Relaxed point defects in AgZn2AlSe4 (I-42m)

Each is one defect in a periodic cell, named by the atoms that it adds and removes. Nearby atoms may have rearranged, and its site needn't be the most stable one. Unless it was free, the lattice is the bulk crystal's, which may come from another functional.

Ag in place of one Se atom (Ag7Al6Se23Zn12, charge -1), relaxed in r2SCAN:
48
Lattice="2.9055 -8.7166 -5.6056 2.9055 8.7166 -5.6056 8.7166 -2.9055 5.6056" pbc="T T T"
Zn 5.81 -2.788 -8.416
Ag 6.603 0.846 -7.397
Se 10.122 -1.189 -7.286
Se 4.554 4.264 -7.219
Se 7.236 -4.319 -7.098
Se 4.656 -1.135 -6.992
Al 5.88 -5.685 -5.715
Al 5.76 5.649 -5.68
Ag 8.795 -2.73 -5.641
Ag 3.034 2.907 -5.574
Ag 7.893 2.029 -5.395
Al 6.076 0.198 -5.067
Se 7.311 -7.03 -4.371
Se 4.533 -4.28 -4.343
Se 12.859 -1.314 -4.319
Se 7.199 4.366 -4.251
Se 4.459 7.101 -4.319
Se 10.298 -4.379 -4.172
Se 10.198 1.35 -4.221
Se 7.218 -1.525 -3.883
Se 4.328 1.32 -3.9
Zn 5.648 -8.353 -3.211
Zn 3.193 -5.945 -3.229
Zn 8.714 -5.704 -2.803
Zn 11.697 -2.871 -2.773
Zn 11.625 2.795 -2.807
Zn 5.825 2.928 -2.78
Zn 8.627 5.838 -2.846
Zn 2.77 -0.057 -2.657
Zn 8.814 -0.055 -2.725
Zn 5.839 -3.072 -2.613
Se 10.06 -7.32 -1.486
Se 10.036 4.241 -1.515
Se 4.214 -1.637 -1.417
Se 7.404 1.549 -1.421
Se 1.496 1.625 -1.38
Se 10.119 -1.612 -1.329
Se 7.272 -4.483 -1.232
Ag 11.631 -5.64 -0.169
Al 8.595 -8.697 -0.14
Ag 5.853 -0.106 -0.085
Al 8.681 -2.993 0.016
Al 8.73 2.935 0.01
Ag 11.539 5.782 -0.016
Se 7.38 -1.572 1.446
Se 10.11 1.586 1.434
Se 10.056 -4.311 1.473
Zn 8.716 0.037 2.774

Ag in place of one Se atom (Ag7Al6Se23Zn12, charge -3), loosely relaxed in r2SCAN:
48
Lattice="2.9055 -8.7166 -5.6056 2.9055 8.7166 -5.6056 8.7166 -2.9055 5.6056" pbc="T T T"
Ag 5.811 0.161 -10.902
Zn 5.755 -2.896 -8.443
Ag 6.858 0.451 -8.044
Se 10.277 -1.498 -7.33
Se 7.211 -4.383 -7.111
Se 4.54 4.379 -7.082
Se 4.564 -1.203 -7.049
Ag 7.58 2.113 -6.054
Al 11.245 0.121 -5.813
Al 5.869 -5.687 -5.635
Ag 8.748 -2.739 -5.639
Al 5.781 5.724 -5.564
Ag 3.016 2.907 -5.543
Al 6.111 0.142 -5.445
Se 7.24 4.211 -4.364
Se 7.315 -7.001 -4.313
Se 4.523 -4.26 -4.297
Se 12.757 -1.077 -4.313
Se 10.344 -4.338 -4.18
Se 4.451 7.076 -4.152
Se 10.102 1.504 -4.131
Se 7.201 -1.452 -3.951
Se 4.404 1.251 -4.034
Zn 3.211 -5.925 -2.88
Zn 11.758 -2.755 -2.865
Zn 8.759 -5.648 -2.85
Zn 5.81 2.875 -2.834
Zn 8.749 5.58 -2.841
Zn 5.877 -3.009 -2.65
Zn 2.844 -0.027 -2.684
Zn 8.786 0.014 -2.748
Zn 11.604 2.783 -2.714
Zn 6.49 -7.616 -1.951
Se 10.012 -7.302 -1.487
Se 4.235 -1.607 -1.365
Se 10.132 -1.561 -1.376
Se 1.527 1.607 -1.354
Se 7.369 1.566 -1.384
Se 7.353 -4.388 -1.257
Se 10.172 4.272 -1.324
Ag 11.594 -5.686 -0.15
Al 8.767 -2.951 0.012
Ag 5.84 -0.085 0.026
Al 8.73 2.934 0.025
Se 10.069 -4.301 1.513
Se 7.391 -1.633 1.464
Se 10.023 1.503 1.452
Zn 8.649 -0.015 2.862

Ag in place of one Se atom (Ag7Al6Se23Zn12, charge +2, atomic moments summing to 0.5 μB), loosely relaxed in r2SCAN:
48
Lattice="2.9055 -8.7166 -5.6056 2.9055 8.7166 -5.6056 8.7166 -2.9055 5.6056" pbc="T T T"
Ag 5.832 0.008 -11.102
Zn 5.784 -3.021 -8.372
Ag 6.408 0.613 -8.017
Se 4.473 -1.335 -7.051
Se 7.158 -4.492 -7.011
Se 10.298 -1.455 -6.996
Se 4.385 4.49 -7.019
Al 5.775 -5.86 -5.637
Ag 8.677 -2.96 -5.571
Al 5.751 -0.039 -5.478
Se 10.284 -4.464 -4.174
Se 4.519 -4.428 -4.169
Se 7.2 -1.337 -4.162
Se 10.259 1.342 -4.206
Se 7.127 4.423 -4.186
Se 7.151 -7.131 -4.134
Se 12.944 -1.326 -4.139
Se 4.438 1.385 -4.15
Se 4.47 7.109 -4.12
Zn 2.693 -5.44 -3.054
Zn 6.167 -8.959 -3.012
Zn 8.756 -5.8 -2.803
Zn 11.53 -2.906 -2.778
Zn 5.824 -2.846 -2.76
Zn 2.879 -0.011 -2.807
Zn 8.714 0.041 -2.788
Zn 5.803 2.893 -2.764
Zn 8.751 5.736 -2.822
Se 10.084 -7.371 -1.469
Se 7.368 -4.253 -1.489
Se 4.261 -1.52 -1.438
Se 10.048 -1.528 -1.443
Se 1.512 1.507 -1.435
Se 7.363 1.56 -1.432
Se 10.109 4.272 -1.406
Al 8.709 -8.688 -0.058
Ag 11.588 -5.862 0.034
Al 2.938 -2.911 -0.046
Al 8.7 -2.892 -0.017
Ag 5.804 0.039 0.013
Ag 11.586 -0.022 0.006
Al 8.737 2.899 0
Ag 5.936 -5.674 0.104
Se 10.073 -4.253 1.404
Se 7.329 -1.569 1.424
Se 10.057 1.525 1.451
Zn 8.692 -5.762 2.767
Zn 8.71 -0.049 2.783

Ag in place of one Se atom (Ag7Al6Se23Zn12, charge -2, atomic moments summing to 0.6 μB), relaxed in r2SCAN:
48
Lattice="2.9055 -8.7166 -5.6056 2.9055 8.7166 -5.6056 8.7166 -2.9055 5.6056" pbc="T T T"
Ag 5.845 0.054 -10.933
Zn 5.75 -2.91 -8.431
Ag 6.911 0.492 -8.07
Se 10.301 -1.437 -7.231
Se 7.186 -4.395 -7.088
Se 4.508 -1.271 -7.009
Se 4.485 4.437 -7.044
Ag 7.659 2.109 -6.06
Al 11.426 0.036 -5.718
Al 5.867 -5.732 -5.616
Ag 8.724 -2.766 -5.631
Al 5.954 0.198 -5.551
Ag 2.949 2.923 -5.558
Al 5.806 5.761 -5.558
Se 7.374 -7.031 -4.355
Se 7.245 4.244 -4.342
Se 4.511 -4.387 -4.177
Se 10.33 -4.342 -4.187
Se 12.877 -1.176 -4.202
Se 10.126 1.454 -4.23
Se 7.156 -1.353 -4.073
Se 4.373 1.306 -4.061
Se 4.491 7.084 -4.077
Zn 8.744 -5.646 -2.851
Zn 11.712 -2.82 -2.807
Zn 8.773 0.018 -2.803
Zn 11.583 2.815 -2.805
Zn 5.796 2.898 -2.836
Zn 8.75 5.64 -2.818
Zn 3.056 -5.863 -2.717
Zn 5.893 -2.939 -2.715
Zn 2.837 -0.026 -2.709
Zn 6.546 -7.593 -2.004
Se 10.016 -7.307 -1.46
Se 4.236 -1.589 -1.393
Se 10.103 -1.541 -1.406
Se 7.384 1.576 -1.433
Se 10.166 4.256 -1.354
Se 7.342 -4.329 -1.306
Se 1.524 1.58 -1.348
Ag 11.641 -5.795 -0.049
Al 8.749 -2.926 0.001
Ag 5.894 -0.102 -0.035
Al 8.721 2.929 0.015
Se 10.073 -4.293 1.474
Se 7.393 -1.613 1.474
Se 10.009 1.519 1.464
Zn 8.661 -0.013 2.873

Ag in place of one Zn atom (Ag7Al6Se24Zn11, charge -1), relaxed in r2SCAN:
48
Lattice="2.9055 -8.7166 -5.6056 2.9055 8.7166 -5.6056 8.7166 -2.9055 5.6056" pbc="T T T"
Zn 5.814 -2.886 -8.409
Zn 8.701 0.003 -8.382
Se 7.201 -4.464 -7.099
Se 10.252 -1.366 -7.075
Se 4.464 -1.339 -7.054
Se 7.256 1.291 -6.956
Se 4.36 4.539 -6.958
Al 5.842 -5.765 -5.617
Ag 8.712 -2.91 -5.621
Al 11.6 -0.055 -5.599
Al 5.87 -0.029 -5.607
Ag 2.897 2.889 -5.573
Ag 8.746 2.903 -5.57
Al 5.767 5.838 -5.602
Se 4.554 -4.355 -4.256
Se 12.892 -1.467 -4.251
Se 7.153 -7.167 -4.172
Se 10.228 -4.494 -4.164
Se 4.486 1.326 -4.182
Se 7.162 4.479 -4.189
Se 4.447 7.2 -4.156
Se 7.204 -1.364 -4.131
Se 10.302 1.344 -4.148
Ag 2.897 -5.806 -2.827
Zn 8.696 -5.844 -2.791
Zn 5.833 -2.909 -2.809
Zn 11.601 -2.923 -2.836
Zn 2.924 0.002 -2.81
Zn 8.751 0.003 -2.802
Zn 5.835 2.897 -2.845
Zn 11.616 2.92 -2.765
Zn 8.699 5.818 -2.81
Se 7.366 1.541 -1.45
Se 1.579 1.57 -1.45
Se 10.048 -7.385 -1.419
Se 7.372 -4.267 -1.423
Se 4.256 -1.56 -1.44
Se 10.078 -1.566 -1.426
Se 10.024 4.261 -1.449
Ag 11.602 -5.792 -0.028
Al 8.72 -2.909 0.008
Ag 5.8 -0.001 -0.008
Al 8.699 2.901 0.003
Se 7.365 -1.549 1.441
Se 10.066 -4.253 1.453
Se 10.051 1.562 1.458
Zn 8.708 0.006 2.824
Ag 8.73 -2.913 5.548

Ag in place of one Al atom (Ag7Al5Se24Zn12, charge -2), loosely relaxed in r2SCAN:
48
Lattice="2.9055 -8.7166 -5.6056 2.9055 8.7166 -5.6056 8.7166 -2.9055 5.6056" pbc="T T T"
Zn 5.715 -2.909 -8.462
Se 4.359 -1.443 -7.197
Se 7.258 1.441 -7.202
Se 10.247 -1.327 -7.101
Se 4.48 4.437 -7.064
Se 7.124 -4.375 -7.039
Al 5.798 -5.736 -5.61
Ag 8.695 -2.833 -5.611
Ag 5.821 -0.018 -5.611
Al 11.588 -0.005 -5.617
Ag 2.997 2.889 -5.569
Ag 8.679 2.861 -5.6
Al 5.817 5.787 -5.602
Ag 14.478 -2.938 -5.544
Se 7.216 -7.128 -4.266
Se 10.223 -4.471 -4.244
Se 4.479 -4.355 -4.193
Se 12.942 -1.322 -4.17
Se 4.468 7.134 -4.178
Se 10.26 1.331 -4.14
Se 7.148 4.432 -4.14
Se 7.274 -1.434 -4.001
Se 4.371 1.408 -3.996
Zn 5.806 -8.626 -2.886
Zn 2.996 -5.795 -2.86
Zn 8.713 -5.796 -2.829
Zn 11.62 -2.979 -2.849
Zn 5.917 -2.915 -2.752
Zn 5.716 2.906 -2.752
Zn 11.625 2.882 -2.79
Zn 8.696 5.805 -2.807
Zn 8.761 -0.103 -2.736
Zn 2.899 0.074 -2.714
Se 10.032 -7.378 -1.462
Se 7.38 1.551 -1.474
Se 7.412 -4.32 -1.357
Se 4.258 -1.589 -1.424
Se 10.163 -1.601 -1.377
Se 10.057 4.247 -1.435
Se 1.48 1.583 -1.349
Ag 11.581 -5.778 -0.071
Ag 5.858 -0.033 -0.058
Al 8.781 -2.938 0.025
Al 8.689 2.877 -0.013
Se 7.378 -1.584 1.436
Se 10.032 1.489 1.377
Se 10.096 -4.265 1.511
Zn 8.707 -0.007 2.808

Ag in place of one Al atom (Ag7Al5Se24Zn12, charge -1, atomic moments summing to 0.8 μB), loosely relaxed in r2SCAN:
48
Lattice="2.9055 -8.7166 -5.6056 2.9055 8.7166 -5.6056 8.7166 -2.9055 5.6056" pbc="T T T"
Zn 5.739 -2.89 -8.473
Se 4.346 -1.438 -7.197
Se 7.266 1.42 -7.19
Se 7.134 -4.383 -7.053
Se 10.241 -1.336 -7.091
Se 4.469 4.412 -7.054
Al 5.807 -5.749 -5.614
Ag 14.487 -2.926 -5.556
Ag 8.651 -2.806 -5.588
Ag 5.804 -0.02 -5.6
Al 11.596 -0.003 -5.63
Ag 8.7 2.868 -5.626
Al 5.804 5.767 -5.594
Ag 3.01 2.845 -5.533
Se 7.218 -7.134 -4.264
Se 10.211 -4.453 -4.255
Se 4.474 -4.376 -4.193
Se 12.947 -1.324 -4.178
Se 10.268 1.348 -4.158
Se 7.161 4.419 -4.151
Se 4.471 7.144 -4.186
Se 7.242 -1.375 -3.975
Se 4.398 1.355 -3.959
Zn 5.82 -8.638 -2.891
Zn 2.985 -5.813 -2.853
Zn 11.617 -2.963 -2.873
Zn 8.71 -5.8 -2.835
Zn 11.629 2.88 -2.789
Zn 8.694 5.802 -2.807
Zn 5.85 -2.908 -2.743
Zn 2.858 0.021 -2.695
Zn 8.791 -0.035 -2.726
Zn 5.769 2.915 -2.742
Se 10.04 -7.371 -1.472
Se 7.4 -4.289 -1.4
Se 4.241 -1.586 -1.405
Se 10.157 -1.592 -1.394
Se 7.384 1.55 -1.448
Se 1.49 1.584 -1.369
Se 10.069 4.255 -1.443
Ag 11.59 -5.793 -0.058
Al 8.766 -2.931 0.019
Ag 5.856 -0.04 -0.041
Al 8.709 2.896 -0.021
Se 7.374 -1.585 1.438
Se 10.053 1.493 1.38
Se 10.089 -4.277 1.489
Zn 8.703 -0.009 2.8

Zn in place of one Se atom (Ag6Al6Se23Zn13, charge +2), loosely relaxed in r2SCAN:
48
Lattice="2.9055 -8.7166 -5.6056 2.9055 8.7166 -5.6056 8.7166 -2.9055 5.6056" pbc="T T T"
Zn 5.848 -2.945 -8.402
Se 4.521 -1.31 -7.077
Zn 7.316 1.544 -7.071
Se 7.165 -4.479 -7.033
Se 10.284 -1.437 -7.011
Se 4.377 4.462 -7.02
Al 5.789 -5.848 -5.651
Ag 8.698 -2.973 -5.583
Ag 2.95 -2.894 -5.622
Al 5.686 -0.115 -5.427
Se 4.506 -4.45 -4.166
Se 7.204 -1.363 -4.155
Se 12.984 -1.364 -4.171
Se 10.242 1.304 -4.19
Se 7.119 4.418 -4.19
Se 4.457 7.17 -4.181
Se 7.171 -7.117 -4.144
Se 10.296 -4.445 -4.147
Se 4.43 1.382 -4.141
Zn 6.164 -8.986 -3.083
Zn 2.659 -5.483 -3.071
Zn 8.781 -5.796 -2.785
Zn 5.812 -2.869 -2.77
Zn 11.598 -2.879 -2.772
Zn 2.853 -0.028 -2.813
Zn 8.701 0.014 -2.751
Zn 5.821 2.883 -2.752
Zn 11.57 2.923 -2.832
Zn 8.735 5.752 -2.827
Se 7.358 -4.265 -1.472
Se 1.529 1.531 -1.46
Se 10.089 -7.363 -1.435
Se 10.047 -1.559 -1.431
Se 4.244 -1.542 -1.447
Se 7.355 1.545 -1.401
Se 10.069 4.249 -1.434
Al 8.73 -8.722 -0.032
Al 2.9 -2.91 -0.036
Al 8.698 -2.908 0.01
Ag 5.784 -0.003 0.018
Ag 11.557 -0.024 0.02
Al 8.728 2.902 0.022
Ag 5.924 -5.708 0.111
Se 10.059 -4.291 1.411
Se 7.339 -1.564 1.44
Se 10.075 1.558 1.468
Zn 8.708 -0.01 2.786
Ag 8.712 -2.909 5.58

Zn in place of one Se atom (Ag6Al6Se23Zn13, charge -2), loosely relaxed in r2SCAN:
48
Lattice="2.9055 -8.7166 -5.6056 2.9055 8.7166 -5.6056 8.7166 -2.9055 5.6056" pbc="T T T"
Ag 5.848 -0.037 -11.163
Zn 5.819 -2.773 -8.41
Zn 6.76 1.315 -7.452
Se 10.293 -1.441 -7.283
Se 7.181 -4.349 -7.071
Se 4.368 4.504 -7.075
Se 4.616 -1.138 -7.02
Al 11.468 -0.025 -5.753
Ag 8.513 1.104 -5.814
Al 5.814 -5.709 -5.653
Ag 8.718 -2.719 -5.611
Ag 2.936 2.907 -5.568
Al 5.757 5.755 -5.571
Al 6.013 0.244 -5.351
Se 7.302 -7.054 -4.373
Se 12.859 -1.336 -4.37
Se 7.212 4.265 -4.379
Se 4.422 -4.353 -4.275
Se 10.279 -4.37 -4.172
Se 10.318 1.291 -4.067
Se 4.53 7.197 -4.146
Se 7.106 -1.462 -3.952
Se 4.363 1.36 -3.988
Zn 2.763 -5.76 -2.977
Zn 8.663 5.659 -2.962
Zn 8.671 -5.698 -2.844
Zn 11.707 -2.839 -2.811
Zn 5.814 2.98 -2.822
Zn 5.943 -8.334 -2.707
Zn 5.797 -3.071 -2.668
Zn 8.719 -0.063 -2.739
Zn 2.833 -0.019 -2.715
Se 9.995 -7.314 -1.483
Se 4.201 -1.614 -1.416
Se 10.089 -1.6 -1.381
Se 1.5 1.614 -1.42
Se 7.38 1.582 -1.44
Se 10.036 4.292 -1.427
Se 7.259 -4.458 -1.263
Ag 11.671 -5.688 -0.208
Ag 5.851 -0.093 -0.093
Al 8.687 -2.987 -0.03
Al 8.701 2.931 0.021
Se 10.086 -4.284 1.424
Se 7.379 -1.597 1.416
Se 10.062 1.598 1.469
Zn 8.693 -5.715 2.843
Zn 8.656 0.035 2.799

Zn in place of one Se atom (Ag6Al6Se23Zn13, charge -4), loosely relaxed in r2SCAN:
48
Lattice="2.9055 -8.7166 -5.6056 2.9055 8.7166 -5.6056 8.7166 -2.9055 5.6056" pbc="T T T"
Ag 5.948 0.177 -10.706
Zn 5.817 -2.801 -8.435
Zn 6.637 0.692 -8.036
Se 10.321 -1.438 -7.186
Se 7.209 -4.397 -7.102
Se 4.374 4.469 -7.131
Se 4.467 -1.285 -7.013
Ag 7.81 2.096 -6.186
Al 11.406 0.02 -5.654
Al 5.872 -5.715 -5.63
Ag 8.704 -2.762 -5.612
Al 6.1 0.257 -5.601
Al 5.796 5.6 -5.599
Ag 3.024 2.911 -5.516
Se 7.353 -7.043 -4.338
Se 4.54 -4.289 -4.3
Se 10.068 1.529 -4.286
Se 7.337 4.218 -4.307
Se 10.3 -4.375 -4.168
Se 12.819 -1.114 -4.158
Se 4.619 7.004 -4.152
Se 7.164 -1.367 -4.026
Se 4.424 1.267 -4.029
Zn 5.838 2.921 -2.851
Zn 8.726 -5.7 -2.821
Zn 11.72 -2.818 -2.831
Zn 8.79 0.033 -2.832
Zn 11.484 2.897 -2.785
Zn 8.728 5.635 -2.808
Zn 5.905 -2.985 -2.725
Zn 2.872 -0.041 -2.692
Zn 3.316 -5.68 -2.466
Zn 6.103 -8.133 -2.347
Se 9.977 -7.365 -1.466
Se 4.241 -1.668 -1.399
Se 10.117 -1.516 -1.403
Se 7.406 1.569 -1.406
Se 7.349 -4.375 -1.287
Se 1.523 1.571 -1.341
Se 10.163 4.336 -1.256
Ag 11.543 -5.754 -0.134
Al 8.762 -2.925 -0.023
Ag 5.857 -0.119 -0.045
Al 8.734 2.936 0.034
Se 10.053 -4.272 1.49
Se 7.404 -1.61 1.466
Se 10.047 1.546 1.483
Zn 8.689 -0.007 2.867

Zn in place of one Se atom (Ag6Al6Se23Zn13, charge -1, atomic moments summing to 0.5 μB), loosely relaxed in r2SCAN:
48
Lattice="2.9055 -8.7166 -5.6056 2.9055 8.7166 -5.6056 8.7166 -2.9055 5.6056" pbc="T T T"
Zn 5.837 -2.82 -8.391
Zn 6.648 1.256 -7.493
Se 10.253 -1.368 -7.205
Se 7.204 -4.379 -7.052
Se 4.386 4.492 -7.117
Se 4.659 -1.108 -7.05
Ag 8.349 1.083 -5.756
Al 5.816 -5.728 -5.64
Ag 8.722 -2.766 -5.587
Ag 2.957 2.921 -5.573
Al 5.777 5.749 -5.606
Al 6.023 0.071 -5.305
Se 7.218 4.3 -4.362
Se 4.441 -4.308 -4.304
Se 12.89 -1.344 -4.345
Se 7.21 -7.077 -4.246
Se 10.306 1.324 -4.153
Se 4.494 7.178 -4.185
Se 10.279 -4.398 -4.149
Se 4.43 1.356 -4.045
Se 7.149 -1.519 -3.89
Zn 2.827 -5.7 -3.047
Zn 5.808 -8.545 -2.803
Zn 8.68 -5.714 -2.794
Zn 11.664 -2.826 -2.813
Zn 5.836 2.977 -2.826
Zn 2.875 0.009 -2.742
Zn 8.749 -0.03 -2.737
Zn 5.78 -3.09 -2.612
Se 10.061 -7.318 -1.483
Se 10.019 4.308 -1.462
Se 4.215 -1.583 -1.409
Se 10.093 -1.579 -1.373
Se 1.528 1.612 -1.436
Se 7.381 1.587 -1.433
Se 7.256 -4.468 -1.234
Ag 11.667 -5.626 -0.195
Al 8.654 -8.721 -0.124
Ag 5.807 -0.007 -0.052
Al 8.672 -2.964 -0.024
Ag 0.027 -0.019 -0.012
Al 8.715 2.941 0.017
Se 10.092 -4.242 1.425
Se 7.357 -1.561 1.406
Se 10.09 1.605 1.457
Zn 5.735 -2.984 2.647
Zn 8.699 -5.702 2.814
Zn 8.695 0.023 2.767

Zn in place of one Se atom (Ag6Al6Se23Zn13, charge -3, atomic moments summing to 0.5 μB), loosely relaxed in r2SCAN:
48
Lattice="2.9055 -8.7166 -5.6056 2.9055 8.7166 -5.6056 8.7166 -2.9055 5.6056" pbc="T T T"
Ag 5.788 0.044 -11.01
Zn 5.801 -2.807 -8.451
Zn 6.869 0.711 -7.88
Se 10.282 -1.443 -7.282
Se 7.189 -4.368 -7.105
Se 4.481 4.385 -7.098
Se 4.554 -1.199 -7.022
Ag 7.872 1.979 -5.875
Al 11.363 0.04 -5.762
Al 5.86 -5.694 -5.63
Ag 8.72 -2.734 -5.637
Al 5.735 5.721 -5.553
Al 6.069 0.216 -5.46
Ag 2.994 2.913 -5.522
Se 7.389 -6.996 -4.38
Se 12.8 -1.181 -4.311
Se 7.24 4.255 -4.334
Se 4.494 -4.339 -4.232
Se 10.33 -4.331 -4.185
Se 10.134 1.434 -4.185
Se 4.512 7.164 -4.121
Se 7.16 -1.424 -3.981
Se 4.383 1.275 -4.007
Zn 8.719 5.632 -2.86
Zn 3.045 -5.917 -2.843
Zn 8.754 -5.65 -2.848
Zn 11.729 -2.788 -2.822
Zn 8.767 -0.007 -2.763
Zn 11.601 2.807 -2.775
Zn 5.806 2.909 -2.83
Zn 5.861 -2.999 -2.665
Zn 2.836 -0.032 -2.672
Zn 6.401 -7.774 -2.174
Se 10.006 -7.307 -1.471
Se 4.215 -1.63 -1.372
Se 10.118 -1.549 -1.375
Se 7.376 1.564 -1.405
Se 10.129 4.245 -1.383
Se 7.344 -4.383 -1.276
Se 1.517 1.602 -1.346
Ag 11.647 -5.722 -0.132
Al 8.755 -2.951 0.006
Ag 5.869 -0.137 -0.028
Al 8.719 2.93 0.021
Se 10.079 -4.301 1.488
Se 7.413 -1.612 1.474
Se 10.047 1.559 1.467
Zn 8.684 0.02 2.859

Zn in place of one Ag atom (Ag5Al6Se24Zn13, charge +1), relaxed in r2SCAN:
48
Lattice="2.9055 -8.7166 -5.6056 2.9055 8.7166 -5.6056 8.7166 -2.9055 5.6056" pbc="T T T"
Zn 5.774 -2.906 -8.395
Se 7.109 -4.491 -7.059
Se 10.236 -1.36 -7.058
Se 4.453 -1.351 -7.037
Se 7.16 1.356 -7.02
Se 4.459 4.438 -7.049
Al 5.78 -5.824 -5.573
Ag 8.671 -2.931 -5.631
Zn 14.524 -2.906 -5.605
Al 5.797 0.001 -5.582
Ag 8.714 2.912 -5.574
Se 7.172 -7.169 -4.177
Se 4.441 -4.454 -4.16
Se 10.259 -4.452 -4.182
Se 7.164 -1.357 -4.167
Se 13.051 -1.433 -4.248
Se 10.31 1.335 -4.157
Se 4.369 7.237 -4.24
Se 4.439 1.352 -4.136
Se 7.139 4.495 -4.141
Zn 5.802 -8.678 -2.801
Zn 2.927 -5.821 -2.795
Zn 8.712 -5.802 -2.807
Zn 5.82 -2.907 -2.806
Zn 11.625 -2.938 -2.81
Zn 2.901 -0.031 -2.8
Zn 8.73 -0.018 -2.82
Zn 5.806 2.905 -2.789
Se 10.069 -7.367 -1.454
Se 10.095 -1.56 -1.463
Se 7.425 1.593 -1.466
Se 7.355 -4.27 -1.439
Se 4.275 -1.543 -1.433
Se 1.461 1.466 -1.364
Se 10.155 4.339 -1.365
Al 8.719 -8.726 -0.038
Ag 11.614 -5.819 -0.013
Al 2.904 -2.893 -0.027
Al 8.731 -2.914 -0.026
Ag 5.849 0.044 -0.042
Ag 11.622 -0.015 -0.003
Al 8.738 2.912 0.035
Se 10.074 -4.26 1.432
Se 7.364 -1.555 1.402
Se 10.069 1.524 1.458
Zn 8.752 -5.811 2.8
Zn 5.818 -2.865 2.789
Zn 8.676 -0.023 2.793

Zn in place of one Al atom (Ag6Al5Se24Zn13, charge -1), relaxed in r2SCAN:
48
Lattice="2.9055 -8.7166 -5.6056 2.9055 8.7166 -5.6056 8.7166 -2.9055 5.6056" pbc="T T T"
Ag 5.799 -0.01 -11.189
Zn 5.777 -2.886 -8.405
Se 4.439 -1.372 -7.083
Se 10.26 -1.346 -7.06
Se 7.184 1.365 -7.078
Se 4.465 4.444 -7.05
Se 7.152 -4.439 -7.046
Al 5.805 -5.788 -5.607
Ag 8.701 -2.888 -5.597
Zn 5.812 -0.007 -5.603
Al 11.608 -0.003 -5.603
Ag 2.934 2.89 -5.584
Ag 8.699 2.888 -5.623
Al 5.814 5.797 -5.601
Se 7.179 -7.153 -4.194
Se 10.262 -4.465 -4.19
Se 4.46 -4.43 -4.176
Se 12.967 -1.339 -4.163
Se 10.261 1.345 -4.153
Se 7.158 4.443 -4.151
Se 4.469 7.153 -4.167
Se 7.184 -1.378 -4.129
Se 4.437 1.357 -4.128
Zn 5.797 -8.674 -2.807
Zn 2.954 -5.825 -2.801
Zn 8.719 -5.805 -2.813
Zn 5.85 -2.898 -2.805
Zn 11.645 -2.945 -2.806
Zn 8.709 -0.057 -2.802
Zn 2.916 0.029 -2.801
Zn 5.762 2.879 -2.799
Zn 11.624 2.895 -2.791
Zn 8.705 5.812 -2.804
Se 7.371 1.549 -1.454
Se 10.056 -7.376 -1.447
Se 7.379 -4.275 -1.419
Se 4.252 -1.57 -1.438
Se 10.1 -1.571 -1.429
Se 1.532 1.556 -1.417
Se 10.064 4.255 -1.436
Ag 11.616 -5.796 -0.045
Al 8.74 -2.916 0.003
Ag 5.817 -0.01 -0.027
Al 8.708 2.891 -0.005
Se 7.368 -1.564 1.435
Se 10.064 1.539 1.426
Se 10.075 -4.266 1.46
Zn 8.719 -0.001 2.8

Al in place of one Se atom (Ag6Al7Se23Zn12, charge +1), relaxed in r2SCAN:
48
Lattice="2.9055 -8.7166 -5.6056 2.9055 8.7166 -5.6056 8.7166 -2.9055 5.6056" pbc="T T T"
Zn 5.797 -2.846 -8.416
Se 10.259 -1.421 -7.168
Se 7.13 -4.41 -7.062
Se 4.464 -1.308 -7.007
Se 4.336 4.439 -7.045
Al 7.521 1.223 -6.78
Al 5.829 -5.852 -5.689
Ag 2.962 -2.994 -5.616
Ag 8.699 -2.872 -5.62
Al 5.74 5.803 -5.621
Ag 2.91 8.589 -5.611
Al 5.668 0.11 -5.437
Se 7.35 -7.159 -4.407
Se 10.201 1.21 -4.25
Se 10.285 -4.414 -4.215
Se 7.09 -1.384 -4.163
Se 12.958 -1.4 -4.218
Se 7.072 4.342 -4.247
Se 4.53 -4.524 -4.144
Se 4.519 7.197 -4.119
Se 4.256 1.349 -4.015
Zn 2.554 -5.427 -3.205
Zn 6.013 -8.508 -2.916
Zn 8.76 -5.824 -2.915
Zn 11.516 2.867 -2.88
Zn 8.687 5.722 -2.895
Zn 5.787 -2.892 -2.767
Zn 11.608 -2.932 -2.759
Zn 8.634 -0.089 -2.796
Zn 5.714 2.861 -2.758
Zn 2.737 -0.065 -2.746
Se 10.048 -7.369 -1.472
Se 7.387 -4.29 -1.524
Se 4.18 -1.602 -1.46
Se 7.37 1.554 -1.49
Se 10.046 4.229 -1.491
Se 10.046 -1.575 -1.447
Se 1.452 1.545 -1.419
Ag 5.917 -0.162 -0.161
Al 8.7 -8.807 -0.125
Al 8.721 -2.957 -0.022
Ag 11.54 -0.037 0.033
Al 8.703 2.895 -0.022
Ag 5.992 -5.683 0.123
Se 10.044 -4.362 1.394
Se 7.37 -1.62 1.416
Se 10.051 1.583 1.45
Zn 8.687 0.002 2.765
